Relaxed structures from a DFT study of the reaction NH3(g) + H* → NH2* + H2(g) (exchange with a surface group; the molecule's H atom bonds to the surface group's H atom, and the rest of the molecule stays on the surface) at a surface Al atom on H-covered AlN(0001)

They can include metastable forms and reference structures, such as a clean host or a free molecule. Learned potentials proposed many of the starting structures, and made any amorphous part.

A slab (Al48B3F9H18N48), relaxed in r2SCAN+rVV10 with the first 45 atoms held:
126
Lattice="10.7519 0 0 -5.3759 9.3114 0 0 0 25" pbc="T T F"
F 3.006 1.156 6
F 8.248 2.026 6
F -0.502 3.026 6
F -2.37 4.259 6
F 2.872 5.129 6
F 4.874 6.13 6
F 3.006 7.363 6
F -2.504 8.233 6
F -0.502 9.234 6
B 3.584 0 6.457
B -1.792 3.104 6.457
B 3.584 6.208 6.457
H 8.96 0 6.987
H 0.896 1.552 6.987
H 6.272 1.552 6.987
H 3.584 3.104 6.987
H 0.896 4.656 6.987
H 6.272 4.656 6.987
H -1.792 6.208 6.987
H -4.48 7.76 6.987
H 0.896 7.76 6.987
N 3.584 0 7.997
N 8.96 0 7.997
N 0.896 1.552 7.997
N 6.272 1.552 7.997
N -1.792 3.104 7.997
N 3.584 3.104 7.997
N 0.896 4.656 7.997
N 6.272 4.656 7.997
N -1.792 6.208 7.997
N 3.584 6.208 7.997
N -4.48 7.76 7.997
N 0.896 7.76 7.997
Al 1.792 0 8.585
Al 7.168 0 8.585
Al -0.896 1.552 8.585
Al 4.48 1.552 8.585
Al 1.792 3.104 8.585
Al 7.168 3.104 8.585
Al -0.896 4.656 8.585
Al 4.48 4.656 8.585
Al -3.584 6.208 8.585
Al 1.792 6.208 8.585
Al -0.896 7.76 8.585
Al 4.48 7.76 8.585
N 1.788 0 10.473
N 7.168 0 10.46
N -0.894 1.548 10.473
N 4.482 1.556 10.473
N 1.792 3.104 10.46
N 7.163 3.104 10.473
N -0.894 4.66 10.473
N 4.482 4.652 10.473
N -3.584 6.208 10.46
N 1.788 6.207 10.473
N -0.894 7.756 10.473
N 4.482 7.763 10.473
Al 3.584 0 11.088
Al 8.96 0 11.089
Al 0.896 1.552 11.089
Al 6.272 1.552 11.089
Al -1.792 3.104 11.088
Al 3.584 3.104 11.089
Al 0.896 4.655 11.089
Al 6.272 4.656 11.089
Al -1.792 6.208 11.089
Al 3.584 6.207 11.088
Al -4.48 7.759 11.089
Al 0.896 7.76 11.089
N 3.584 0 12.997
N 8.957 0 12.962
N 6.273 1.55 12.962
N 0.897 1.554 12.962
N -1.792 3.104 12.997
N 3.581 3.104 12.962
N 0.897 4.653 12.962
N 6.273 4.658 12.962
N -1.795 6.208 12.962
N 3.584 6.207 12.996
N -4.479 7.757 12.962
N 0.897 7.762 12.962
Al 1.767 0 13.578
Al 7.168 0 13.613
Al -0.883 1.53 13.578
Al 4.493 1.574 13.578
Al 1.792 3.104 13.613
Al 7.143 3.104 13.578
Al 4.493 4.633 13.578
Al -0.883 4.678 13.578
Al -3.584 6.207 13.613
Al 1.767 6.207 13.578
Al -0.883 7.737 13.578
Al 4.493 7.781 13.578
N 1.782 0 15.469
N 7.168 0 15.465
N -0.891 1.543 15.469
N 4.485 1.561 15.469
N 1.792 3.104 15.465
N 7.158 3.104 15.469
N 4.485 4.647 15.469
N -0.891 4.665 15.469
N -3.584 6.207 15.465
N 1.782 6.208 15.469
N -0.891 7.751 15.469
N 4.485 7.768 15.469
Al 3.584 0 15.753
Al -1.792 3.104 15.753
Al 3.584 6.207 15.753
Al 8.939 0 16.174
Al 6.282 1.534 16.175
Al 0.907 1.57 16.175
Al 3.563 3.104 16.175
Al 0.906 4.638 16.174
Al 6.282 4.674 16.174
Al -1.813 6.208 16.174
Al -4.469 7.741 16.175
Al 0.906 7.778 16.174
H 8.956 0 17.753
H 6.274 1.549 17.753
H 0.898 1.555 17.753
H 3.58 3.104 17.753
H 0.898 4.652 17.752
H 6.274 4.658 17.752
H -1.795 6.208 17.752
H -4.478 7.756 17.753
H 0.898 7.762 17.752

A slab (Al48B3F9H21N49), relaxed in r2SCAN+rVV10 with the first 45 atoms held:
130
Lattice="10.7519 0 0 -5.3759 9.3114 0 0 0 25" pbc="T T F"
F 3.006 1.156 6
F 8.248 2.026 6
F -0.502 3.026 6
F -2.37 4.259 6
F 2.872 5.129 6
F 4.874 6.13 6
F 3.006 7.363 6
F -2.504 8.233 6
F -0.502 9.234 6
B 3.584 0 6.457
B -1.792 3.104 6.457
B 3.584 6.208 6.457
H 8.96 0 6.987
H 0.896 1.552 6.987
H 6.272 1.552 6.987
H 3.584 3.104 6.987
H 0.896 4.656 6.987
H 6.272 4.656 6.987
H -1.792 6.208 6.987
H -4.48 7.76 6.987
H 0.896 7.76 6.987
N 3.584 0 7.997
N 8.96 0 7.997
N 0.896 1.552 7.997
N 6.272 1.552 7.997
N -1.792 3.104 7.997
N 3.584 3.104 7.997
N 0.896 4.656 7.997
N 6.272 4.656 7.997
N -1.792 6.208 7.997
N 3.584 6.208 7.997
N -4.48 7.76 7.997
N 0.896 7.76 7.997
Al 1.792 0 8.585
Al 7.168 0 8.585
Al -0.896 1.552 8.585
Al 4.48 1.552 8.585
Al 1.792 3.104 8.585
Al 7.168 3.104 8.585
Al -0.896 4.656 8.585
Al 4.48 4.656 8.585
Al -3.584 6.208 8.585
Al 1.792 6.208 8.585
Al -0.896 7.76 8.585
Al 4.48 7.76 8.585
N 1.788 -0.001 10.475
N 7.168 -0.001 10.46
N -0.894 1.549 10.475
N 4.481 1.555 10.475
N 1.792 3.104 10.46
N 7.164 3.104 10.475
N 4.484 4.649 10.466
N -0.894 4.659 10.475
N -3.585 6.208 10.46
N 1.785 6.207 10.466
N -0.894 7.757 10.475
N 4.483 7.766 10.466
Al 3.584 0 11.091
Al 0.897 1.553 11.088
Al 6.272 1.551 11.088
Al -1.792 3.104 11.09
Al 3.585 3.108 11.091
Al 0.898 4.658 11.091
Al 6.268 4.657 11.091
Al -1.793 6.208 11.089
Al 3.584 6.208 11.075
Al 0.899 7.757 11.091
Al 6.268 7.758 11.091
Al 3.585 9.308 11.091
N 3.584 0 13.008
N 6.273 1.55 12.963
N 0.897 1.554 12.963
N -1.792 3.104 13.007
N 3.582 3.11 12.964
N 0.902 4.657 12.964
N 6.268 4.66 12.964
N -1.794 6.208 12.963
N 3.584 6.208 12.958
N 0.902 7.758 12.964
N 6.268 7.755 12.964
N 3.582 9.306 12.964
Al 9.869 1.522 13.574
Al 4.493 1.582 13.574
Al 1.793 3.106 13.607
Al 7.136 3.107 13.574
Al -0.877 4.682 13.574
Al 4.478 4.661 13.593
Al 1.798 6.207 13.593
Al 7.166 6.207 13.607
Al -0.876 7.733 13.574
Al 4.476 7.755 13.593
Al -3.617 9.307 13.574
Al 1.793 9.309 13.607
N 7.166 0.003 15.464
N -0.89 1.541 15.471
N 4.485 1.564 15.473
N 1.791 3.101 15.464
N 7.156 3.104 15.471
N -0.89 4.667 15.471
N 4.479 4.659 15.464
N -3.581 6.208 15.464
N 1.795 6.207 15.464
N -0.888 7.749 15.473
N 4.478 7.757 15.463
N -3.597 9.31 15.473
Al 3.584 0 15.728
Al -1.792 3.104 15.729
Al 3.584 6.208 16.023
Al 3.571 3.119 16.141
Al 0.914 4.651 16.146
Al 6.267 4.674 16.146
Al 6.265 7.74 16.141
Al 0.916 7.763 16.141
Al 3.571 9.298 16.146
Al 6.283 1.533 16.169
Al 0.907 1.571 16.169
Al -1.814 6.207 16.169
H 3.582 3.167 17.734
H 0.938 4.677 17.735
H 6.233 4.682 17.735
H 0.952 7.731 17.734
H 6.217 7.725 17.734
H 3.581 9.265 17.735
H 6.268 1.543 17.752
H 0.905 1.553 17.752
H -1.797 6.215 17.752
N 3.585 6.208 17.985
H 3.677 5.258 18.352
H 2.717 6.605 18.352
H 4.363 6.763 18.35

A slab (Al48B3F9H21N49), relaxed in r2SCAN+rVV10 with the first 45 atoms held:
130
Lattice="10.7519 0 0 -5.3759 9.3114 0 0 0 25" pbc="T T F"
F 3.006 1.156 6
F 8.248 2.026 6
F -0.502 3.026 6
F -2.37 4.259 6
F 2.872 5.129 6
F 4.874 6.13 6
F 3.006 7.363 6
F -2.504 8.233 6
F -0.502 9.234 6
B 3.584 0 6.457
B -1.792 3.104 6.457
B 3.584 6.208 6.457
H 8.96 0 6.987
H 0.896 1.552 6.987
H 6.272 1.552 6.987
H 3.584 3.104 6.987
H 0.896 4.656 6.987
H 6.272 4.656 6.987
H -1.792 6.208 6.987
H -4.48 7.76 6.987
H 0.896 7.76 6.987
N 3.584 0 7.997
N 8.96 0 7.997
N 0.896 1.552 7.997
N 6.272 1.552 7.997
N -1.792 3.104 7.997
N 3.584 3.104 7.997
N 0.896 4.656 7.997
N 6.272 4.656 7.997
N -1.792 6.208 7.997
N 3.584 6.208 7.997
N -4.48 7.76 7.997
N 0.896 7.76 7.997
Al 1.792 0 8.585
Al 7.168 0 8.585
Al -0.896 1.552 8.585
Al 4.48 1.552 8.585
Al 1.792 3.104 8.585
Al 7.168 3.104 8.585
Al -0.896 4.656 8.585
Al 4.48 4.656 8.585
Al -3.584 6.208 8.585
Al 1.792 6.208 8.585
Al -0.896 7.76 8.585
Al 4.48 7.76 8.585
N 1.788 0 10.477
N 7.169 0.001 10.459
N -0.893 1.546 10.468
N 4.484 1.555 10.477
N 1.79 3.104 10.461
N 7.161 3.105 10.466
N -0.894 4.662 10.465
N 4.484 4.653 10.475
N 1.788 6.207 10.475
N 7.168 6.206 10.461
N -0.894 7.755 10.476
N 4.482 7.763 10.476
Al 8.96 0.003 11.091
Al 0.89 1.553 11.09
Al 6.279 1.557 11.093
Al 3.583 3.105 11.083
Al 8.957 3.106 11.078
Al 0.889 4.656 11.09
Al 6.276 4.652 11.097
Al -1.792 6.202 11.093
Al 3.584 6.206 11.089
Al 0.898 7.762 11.086
Al 6.273 7.756 11.089
Al -1.791 9.31 11.087
N 8.957 0.003 12.964
N 0.89 1.557 12.966
N 6.285 1.556 12.965
N 3.58 3.106 12.956
N 8.956 3.107 12.96
N 0.888 4.653 12.963
N 6.279 4.654 12.973
N -1.797 6.199 12.965
N 3.585 6.206 13.004
N -4.477 7.756 12.965
N 0.901 7.764 12.958
N -1.791 9.31 13.005
Al 1.762 0.002 13.559
Al 7.17 0.004 13.613
Al 4.506 1.581 13.559
Al 9.84 1.561 13.589
Al 1.789 3.111 13.589
Al 7.178 3.106 13.621
Al -0.904 4.648 13.611
Al 4.499 4.628 13.575
Al -3.581 6.202 13.617
Al 1.759 6.205 13.569
Al -0.878 7.723 13.566
Al 4.492 7.787 13.571
N 4.488 1.567 15.446
N 1.787 0.011 15.474
N 7.173 0 15.472
N 9.856 1.546 15.455
N 1.785 3.1 15.455
N 7.167 3.108 15.49
N 4.471 4.633 15.474
N -0.896 4.663 15.475
N -3.587 6.214 15.478
N 1.78 6.208 15.462
N -0.881 7.75 15.455
N 4.492 7.76 15.468
Al 3.604 0 15.695
Al 3.58 6.202 15.728
Al 0.876 1.573 16.021
Al 8.95 0.01 16.144
Al -1.792 3.111 16.137
Al 3.562 3.088 16.14
Al 0.882 4.65 16.144
Al 6.29 1.551 16.166
Al 6.284 4.658 16.172
Al -1.798 6.2 16.165
Al -4.469 7.739 16.157
Al 0.909 7.779 16.167
H 6.185 1.507 17.745
H -1.678 3.042 17.73
H 3.477 2.971 17.73
H 0.977 4.587 17.731
H -1.797 6.291 17.745
H 0.914 7.732 17.748
H -4.47 7.902 17.744
H 3.678 9.301 17.731
H 6.177 4.725 17.751
N 0.812 1.597 17.981
H -0.041 2.092 18.267
H 0.765 0.657 18.377
H 1.606 2.096 18.386
